Relaxed surfaces of ZnTiF6 (R-3)

Miller indices refer to the conventional cell with roughly a = 5.1 Å, c = 13.4 Å. A slab's termination, or an adsorbate's site, needn't be the most stable one. Unless it was free, the lattice is the bulk crystal's, which may come from another functional.

A (01-12) slab (18 F, 3 Ti and 3 Zn atoms), relaxed in r2SCAN+rVV10:
24
Lattice="4.9824 0 0 0 5.3598 0 0 0 25.4751" pbc="T T F"
F 3.061 2.546 7.339
F 0.899 1.629 8.6
F 1.432 4.231 8.551
Ti 2.427 2.677 8.976
Zn 4.973 0.015 9.243
F 3.339 1.086 9.478
F 3.906 3.756 9.469
F 1.877 2.849 10.819
F 0.747 0.189 11.035
F 4.107 1.934 12.23
F 3.498 4.72 12.21
Ti 0 0.364 12.738
Zn 2.491 3.044 12.738
F 0.875 4.154 13.245
F 1.484 1.368 13.265
F 4.236 0.539 14.44
F 3.105 3.239 14.656
F 1.076 2.332 16.006
F 1.643 5.002 15.997
Zn 0.01 0.713 16.232
Ti 2.555 3.411 16.499
F 3.551 1.857 16.924
F 4.083 4.459 16.876
F 1.921 3.542 18.136

A (11-26) slab (42 F, 7 Ti and 7 Zn atoms), relaxed in r2SCAN+rVV10:
56
Lattice="7.3179 0 0 -3.3923 7.935 0 0 0 28.3942" pbc="T T F"
F 0.419 3.744 7.21
F -0.116 1.603 8.731
Ti 0.249 3.316 8.9
F 5.666 3.75 8.853
F 2.169 2.957 9.027
F 4.412 6.572 9.098
F 0.648 5.175 9.408
Zn 3.949 3.357 9.544
F 4.489 1.933 10.718
F 3.502 4.786 10.719
F 2.349 7.137 10.671
Ti 4.146 6.589 10.84
F 0.09 3.112 10.858
Zn 0.539 6.339 10.928
F -1.389 5.966 11.082
F 0.806 0.383 11.175
F 0.224 7.915 12.133
F 2.465 2.373 12.298
Zn 0.495 1.942 12.379
F 1.205 5.229 12.391
Ti 4.188 1.711 12.607
F 5.972 1.191 12.735
F 3.92 6.269 12.729
F 4.734 3.471 12.9
F 0.22 3.293 13.831
F -0.939 5.647 13.911
F 1.102 0.737 14.007
Ti 0.8 5.035 14.197
Zn 4.459 5.035 14.197
F 3.891 1.397 14.388
F 2.54 4.422 14.483
F 1.38 6.776 14.563
F 4.184 6.598 15.494
F 6.338 0.943 15.659
F 4.998 3.8 15.665
Ti 0.804 0.423 15.788
Zn 4.497 0.192 16.016
F 0.395 4.84 16.003
F -0.865 7.697 16.096
F 1.376 2.154 16.262
F 4.186 1.751 17.219
F 2.989 4.104 17.312
Zn 1.061 3.73 17.466
F 1.51 6.957 17.537
Ti 4.772 3.481 17.554
F 0.504 0.201 17.677
F -0.749 2.932 17.723
F -1.902 5.283 17.675
Zn -2.349 6.712 18.85
F 0.952 4.894 18.987
F 4.506 3.498 19.296
F -0.569 7.112 19.367
F 3.252 6.319 19.541
Ti 1.351 6.753 19.494
F 5.108 0.531 19.664
F 1.181 6.326 21.184

A (01-12) slab (30 F, 5 Ti and 5 Zn atoms), relaxed in r2SCAN+rVV10 with the first 14 atoms held:
40
Lattice="4.9824 0 0 0 5.3598 0 0 0 32.7566" pbc="T T F"
F 1.518 1.35 13.21
F 0.872 4.137 13.21
F 4.336 0.539 14.484
F 3.138 3.233 14.632
F 0.973 2.422 15.905
F 1.619 4.995 15.906
Zn 0 0.728 16.378
Ti 2.491 3.408 16.378
F 3.363 1.821 16.85
F 4.009 4.394 16.851
F 1.845 3.583 18.125
F 0.646 0.917 18.272
F 3.464 0.107 19.546
F 4.111 2.679 19.547
F 3.06 2.559 7.292
F 1.425 4.239 8.515
F 0.899 1.632 8.562
Ti 2.424 2.685 8.928
Zn 4.973 0.023 9.228
F 3.337 1.099 9.441
F 3.899 3.764 9.435
F 1.868 2.854 10.771
F 0.71 0.187 11.029
F 4.111 1.939 12.249
F 3.482 4.733 12.242
Zn 2.478 3.041 12.673
Ti 0 0.365 12.759
Ti 0 1.092 19.998
Zn 2.505 3.775 20.084
F 1.5 2.083 20.514
F 0.871 4.878 20.508
F 4.273 1.269 21.728
F 3.114 3.962 21.986
F 1.645 0.357 23.316
F 1.084 3.052 23.321
Zn 0.009 1.433 23.529
Ti 2.558 4.131 23.828
F 3.557 2.577 24.241
F 4.083 5.184 24.195
F 1.923 4.258 25.465
